Relaxed structures: Pnnm FeSe2(101) on P63/mmc MoTe2(0001)

3 cells of FeSe2(101) on 10 of MoTe2(0001), with [10-1] along [1-100]; the film is strained by +3.1% and +2.9% in the plane and −1.1% along its normal. The learned potential PET-MAD placed the film on the substrate, for up to three pairs of terminations. DFT then relaxed up to 6 Å on each side of the interface, with the rest of the substrate held and the rest of the film rigid, and the same atoms of each slab alone.

The interface (48 Fe, 40 Mo, 96 Se and 80 Te atoms), relaxed in r2SCAN+rVV10:
264
Lattice="0 6.1415 0 -17.7291 0 0 0 0 64" pbc="T T F"
Te -15.961 1.024 7.667
Te -12.415 1.024 7.667
Te -8.87 1.024 7.667
Te -5.324 1.024 7.667
Te -1.778 1.024 7.667
Te -14.188 4.094 7.667
Te -10.642 4.094 7.667
Te -7.097 4.094 7.667
Te -3.551 4.094 7.667
Te -0.005 4.094 7.667
Mo -14.19 2.048 9.457
Mo -10.644 2.048 9.457
Mo -7.099 2.048 9.457
Mo -3.553 2.048 9.457
Mo -0.007 2.048 9.457
Mo -15.963 5.119 9.457
Mo -12.417 5.119 9.457
Mo -8.871 5.119 9.457
Mo -5.326 5.119 9.457
Mo -1.78 5.119 9.457
Te -15.962 1.024 11.251
Te -12.416 1.024 11.251
Te -8.87 1.024 11.251
Te -5.325 1.024 11.251
Te -1.779 1.024 11.251
Te -14.189 4.094 11.251
Te -10.643 4.094 11.251
Te -7.098 4.094 11.251
Te -3.552 4.094 11.251
Te -0.006 4.094 11.251
Te -14.183 2.047 14.728
Te -10.637 2.047 14.728
Te -7.092 2.047 14.728
Te -3.546 2.047 14.728
Te 0 2.047 14.728
Te -15.956 5.118 14.728
Te -12.41 5.118 14.728
Te -8.865 5.118 14.728
Te -5.319 5.118 14.728
Te -1.773 5.118 14.728
Mo -15.956 1.024 16.524
Mo -12.41 1.024 16.524
Mo -8.865 1.024 16.524
Mo -5.319 1.024 16.524
Mo -1.773 1.024 16.524
Mo -14.183 4.094 16.524
Mo -10.637 4.094 16.524
Mo -7.092 4.094 16.524
Mo -3.546 4.094 16.524
Mo 0 4.094 16.524
Te -14.183 2.047 18.319
Te -10.637 2.047 18.319
Te -7.092 2.047 18.319
Te -3.546 2.047 18.319
Te 0 2.047 18.319
Te -15.956 5.118 18.319
Te -12.41 5.118 18.319
Te -8.865 5.118 18.319
Te -5.319 5.118 18.319
Te -1.773 5.118 18.319
Te -15.956 1.024 21.848
Te -12.41 1.024 21.848
Te -8.865 1.024 21.848
Te -5.319 1.024 21.848
Te -1.773 1.024 21.848
Te -14.183 4.094 21.848
Te -10.637 4.094 21.848
Te -7.092 4.094 21.848
Te -3.546 4.094 21.848
Te 0 4.094 21.848
Mo -14.183 2.047 23.643
Mo -10.637 2.047 23.643
Mo -7.092 2.047 23.643
Mo -3.546 2.047 23.643
Mo 0 2.047 23.643
Mo -15.956 5.118 23.643
Mo -12.41 5.118 23.643
Mo -8.865 5.118 23.643
Mo -5.319 5.118 23.643
Mo -1.773 5.118 23.643
Te -15.956 1.024 25.439
Te -12.41 1.024 25.439
Te -8.865 1.024 25.439
Te -5.319 1.024 25.439
Te -1.773 1.024 25.439
Te -14.183 4.094 25.439
Te -10.637 4.094 25.439
Te -7.092 4.094 25.439
Te -3.546 4.094 25.439
Te 0 4.094 25.439
Te -17.727 1.994 28.893
Te -14.19 1.999 28.88
Te -10.639 2.001 28.9
Te -7.098 2.002 28.881
Te -3.544 2.019 28.897
Te -15.96 5.069 28.901
Te -12.409 5.071 28.881
Te -8.871 5.065 28.891
Te -5.324 5.09 28.898
Te -1.769 5.073 28.882
Mo -15.949 0.984 30.692
Mo -12.43 0.971 30.673
Mo -8.856 0.965 30.684
Mo -5.33 1.008 30.685
Mo -1.77 0.965 30.679
Mo -14.17 4.039 30.674
Mo -7.101 4.035 30.678
Mo -0.013 4.037 30.687
Mo -10.649 4.057 30.691
Mo -3.536 4.077 30.684
Te -10.648 1.983 32.444
Te -15.95 5.051 32.447
Te -5.337 5.099 32.449
Te -14.177 2.013 32.489
Te -7.108 2.003 32.5
Te -3.531 2.031 32.453
Te -0.009 1.979 32.478
Te -12.422 5.086 32.486
Te -8.859 5.052 32.479
Te -1.762 5.075 32.502
Se -15.659 0.44 35.61
Se -9.718 0.435 35.601
Se -3.81 0.374 35.609
Se -5.159 3.445 35.607
Se -16.974 3.511 35.6
Se -11.036 3.505 35.611
Fe -14.92 2.551 36.241
Fe -11.775 5.62 36.24
Fe -8.998 2.543 36.268
Fe -3.097 2.517 36.251
Fe -17.696 5.617 36.266
Fe -5.87 5.588 36.254
Se -12.662 1.743 36.585
Se -6.75 1.713 36.613
Se -0.849 1.732 36.594
Se -14.032 4.815 36.583
Se -8.117 4.8 36.598
Se -2.217 4.785 36.612
Se -15.608 2.497 38.365
Se -9.699 2.49 38.378
Se -3.786 2.48 38.373
Se -16.996 5.563 38.377
Se -11.088 5.566 38.364
Se -5.18 5.55 38.374
Fe -11.869 1.603 38.916
Fe -5.958 1.593 38.922
Fe -0.049 1.601 38.919
Fe -14.826 4.674 38.915
Fe -8.917 4.67 38.919
Fe -3.007 4.663 38.922
Se -14.048 0.761 39.497
Se -8.138 0.754 39.504
Se -2.228 0.754 39.502
Se -12.647 3.832 39.496
Se -6.738 3.824 39.502
Se -0.828 3.826 39.503
Se -17.014 1.577 41.154
Se -11.104 1.577 41.154
Se -5.194 1.577 41.154
Se -15.591 4.645 41.154
Se -9.681 4.645 41.154
Se -3.771 4.645 41.154
Fe -14.824 0.726 41.743
Fe -8.914 0.726 41.743
Fe -3.005 0.726 41.743
Fe -11.872 3.799 41.74
Fe -5.962 3.799 41.74
Fe -0.052 3.799 41.74
Se -14.058 2.95 42.329
Se -8.148 2.95 42.329
Se -2.239 2.95 42.329
Se -12.637 6.022 42.327
Se -6.727 6.022 42.327
Se -0.818 6.022 42.327
Se -15.591 0.709 43.983
Se -9.681 0.709 43.983
Se -3.771 0.709 43.983
Se -17.014 3.784 43.983
Se -11.104 3.784 43.983
Se -5.194 3.784 43.983
Fe -14.824 2.932 44.572
Fe -8.914 2.932 44.572
Fe -3.005 2.932 44.572
Fe -11.872 6.005 44.569
Fe -5.962 6.005 44.569
Fe -0.052 6.005 44.569
Se -12.637 2.086 45.156
Se -6.727 2.086 45.156
Se -0.818 2.086 45.156
Se -14.058 5.156 45.158
Se -8.148 5.156 45.158
Se -2.239 5.156 45.158
Se -15.591 2.916 46.812
Se -9.681 2.916 46.812
Se -3.771 2.916 46.812
Se -17.014 5.99 46.812
Se -11.104 5.99 46.812
Se -5.194 5.99 46.812
Fe -11.872 2.07 47.398
Fe -5.962 2.07 47.398
Fe -0.052 2.07 47.398
Fe -14.824 5.138 47.401
Fe -8.914 5.138 47.401
Fe -3.005 5.138 47.401
Se -14.058 1.22 47.987
Se -8.148 1.22 47.987
Se -2.239 1.22 47.987
Se -12.637 4.292 47.985
Se -6.727 4.292 47.985
Se -0.818 4.292 47.985
Se -17.014 2.054 49.641
Se -11.104 2.054 49.641
Se -5.194 2.054 49.641
Se -15.591 5.122 49.641
Se -9.681 5.122 49.641
Se -3.771 5.122 49.641
Fe -14.824 1.203 50.229
Fe -8.914 1.203 50.229
Fe -3.005 1.203 50.229
Fe -11.872 4.276 50.227
Fe -5.962 4.276 50.227
Fe -0.052 4.276 50.227
Se -12.637 0.357 50.814
Se -6.727 0.357 50.814
Se -0.818 0.357 50.814
Se -14.058 3.426 50.816
Se -8.148 3.426 50.816
Se -2.239 3.426 50.816
Se -15.604 1.185 52.465
Se -9.695 1.185 52.465
Se -3.785 1.185 52.465
Se -17.001 4.259 52.464
Se -11.091 4.259 52.464
Se -5.181 4.259 52.464
Fe -11.869 0.337 53.056
Fe -5.96 0.337 53.056
Fe -0.05 0.337 53.056
Fe -14.827 3.406 53.058
Fe -8.917 3.406 53.058
Fe -3.007 3.406 53.058
Se -12.651 2.541 53.582
Se -6.741 2.541 53.582
Se -0.832 2.541 53.582
Se -14.046 5.61 53.583
Se -8.136 5.61 53.583
Se -2.226 5.61 53.583
Se -16.998 0.194 55.364
Se -11.089 0.194 55.364
Se -5.179 0.194 55.364
Se -15.613 3.265 55.364
Se -9.703 3.265 55.364
Se -3.793 3.265 55.364
Fe -11.973 2.463 55.707
Fe -6.064 2.463 55.707
Fe -0.154 2.463 55.707
Fe -14.725 5.535 55.709
Fe -8.816 5.535 55.709
Fe -2.906 5.535 55.709
Se -14.038 1.568 56.393
Se -8.129 1.568 56.393
Se -2.219 1.568 56.393
Se -12.668 4.637 56.389
Se -6.759 4.637 56.389
Se -0.849 4.637 56.389

The strained slab of Pnnm FeSe2(101) alone (48 Fe and 96 Se atoms), relaxed in r2SCAN+rVV10:
144
Lattice="0 6.1415 0 -17.7291 0 0 0 0 34.56" pbc="T T F"
Se -15.634 0.435 6.877
Se -9.725 0.435 6.877
Se -3.815 0.435 6.877
Se -16.969 3.505 6.877
Se -11.059 3.505 6.878
Se -5.149 3.505 6.877
Fe -14.921 2.56 7.553
Fe -9.012 2.56 7.553
Fe -3.102 2.56 7.553
Fe -17.682 5.631 7.553
Fe -11.772 5.631 7.553
Fe -5.862 5.631 7.553
Se -12.658 1.755 7.888
Se -6.749 1.755 7.888
Se -0.839 1.755 7.888
Se -14.035 4.826 7.888
Se -8.125 4.826 7.888
Se -2.216 4.826 7.888
Se -15.609 2.507 9.667
Se -9.699 2.507 9.667
Se -3.789 2.507 9.667
Se -16.994 5.578 9.668
Se -11.084 5.578 9.668
Se -5.175 5.578 9.668
Fe -11.867 1.617 10.214
Fe -5.957 1.617 10.214
Fe -0.048 1.617 10.214
Fe -14.826 4.687 10.214
Fe -8.916 4.687 10.214
Fe -3.006 4.687 10.214
Se -14.046 0.774 10.796
Se -8.136 0.774 10.796
Se -2.227 0.774 10.796
Se -12.647 3.845 10.795
Se -6.737 3.845 10.795
Se -0.828 3.845 10.795
Se -15.59 4.665 12.45
Se -9.68 4.665 12.45
Se -3.77 4.665 12.45
Se -17.013 1.598 12.45
Se -11.103 1.598 12.45
Se -5.193 1.598 12.45
Fe -14.823 0.746 13.039
Fe -8.913 0.746 13.039
Fe -3.003 0.746 13.039
Fe -11.871 3.819 13.036
Fe -5.961 3.819 13.036
Fe -0.051 3.819 13.036
Se -14.057 2.97 13.625
Se -8.147 2.97 13.625
Se -2.238 2.97 13.625
Se -12.636 6.042 13.623
Se -6.726 6.042 13.623
Se -0.817 6.042 13.623
Se -15.59 0.73 15.279
Se -9.68 0.73 15.279
Se -3.77 0.73 15.279
Se -17.013 3.804 15.279
Se -11.103 3.804 15.279
Se -5.193 3.804 15.279
Fe -14.823 2.952 15.867
Fe -8.913 2.952 15.867
Fe -3.003 2.952 15.867
Fe -11.871 6.025 15.865
Fe -5.961 6.025 15.865
Fe -0.051 6.025 15.865
Se -12.636 2.106 16.452
Se -6.726 2.106 16.452
Se -0.817 2.106 16.452
Se -14.057 5.176 16.454
Se -8.147 5.176 16.454
Se -2.238 5.176 16.454
Se -15.59 2.936 18.108
Se -9.68 2.936 18.108
Se -3.77 2.936 18.108
Se -17.013 6.01 18.108
Se -11.103 6.01 18.108
Se -5.193 6.01 18.108
Fe -11.871 2.09 18.693
Fe -5.961 2.09 18.693
Fe -0.051 2.09 18.693
Fe -14.823 5.158 18.696
Fe -8.913 5.158 18.696
Fe -3.003 5.158 18.696
Se -14.057 1.24 19.283
Se -8.147 1.24 19.283
Se -2.238 1.24 19.283
Se -12.636 4.312 19.28
Se -6.726 4.312 19.28
Se -0.817 4.312 19.28
Se -17.013 2.074 20.936
Se -11.103 2.074 20.936
Se -5.193 2.074 20.936
Se -15.59 5.142 20.936
Se -9.68 5.142 20.936
Se -3.77 5.142 20.936
Fe -14.823 1.223 21.525
Fe -8.913 1.223 21.525
Fe -3.003 1.223 21.525
Fe -11.871 4.296 21.522
Fe -5.961 4.296 21.522
Fe -0.051 4.296 21.522
Se -12.636 0.377 22.109
Se -6.726 0.377 22.109
Se -0.817 0.377 22.109
Se -14.057 3.446 22.111
Se -8.147 3.446 22.111
Se -2.238 3.446 22.111
Se -15.603 1.205 23.761
Se -9.694 1.205 23.761
Se -3.784 1.205 23.761
Se -17 4.279 23.76
Se -11.09 4.279 23.76
Se -5.18 4.279 23.76
Fe -11.868 0.357 24.351
Fe -5.959 0.357 24.351
Fe -0.049 0.357 24.351
Fe -14.826 3.426 24.353
Fe -8.916 3.426 24.353
Fe -3.006 3.426 24.353
Se -12.65 2.561 24.878
Se -6.74 2.561 24.878
Se -0.831 2.561 24.878
Se -14.045 5.63 24.879
Se -8.135 5.63 24.879
Se -2.225 5.63 24.879
Se -16.997 0.214 26.659
Se -11.088 0.214 26.659
Se -5.178 0.214 26.659
Se -15.612 3.285 26.66
Se -9.702 3.285 26.66
Se -3.792 3.285 26.66
Fe -11.972 2.483 27.003
Fe -6.063 2.483 27.003
Fe -0.153 2.483 27.003
Fe -14.724 5.555 27.005
Fe -8.815 5.555 27.005
Fe -2.905 5.555 27.005
Se -14.037 1.588 27.689
Se -8.128 1.588 27.689
Se -2.218 1.588 27.689
Se -12.667 4.657 27.684
Se -6.758 4.657 27.684
Se -0.848 4.657 27.684
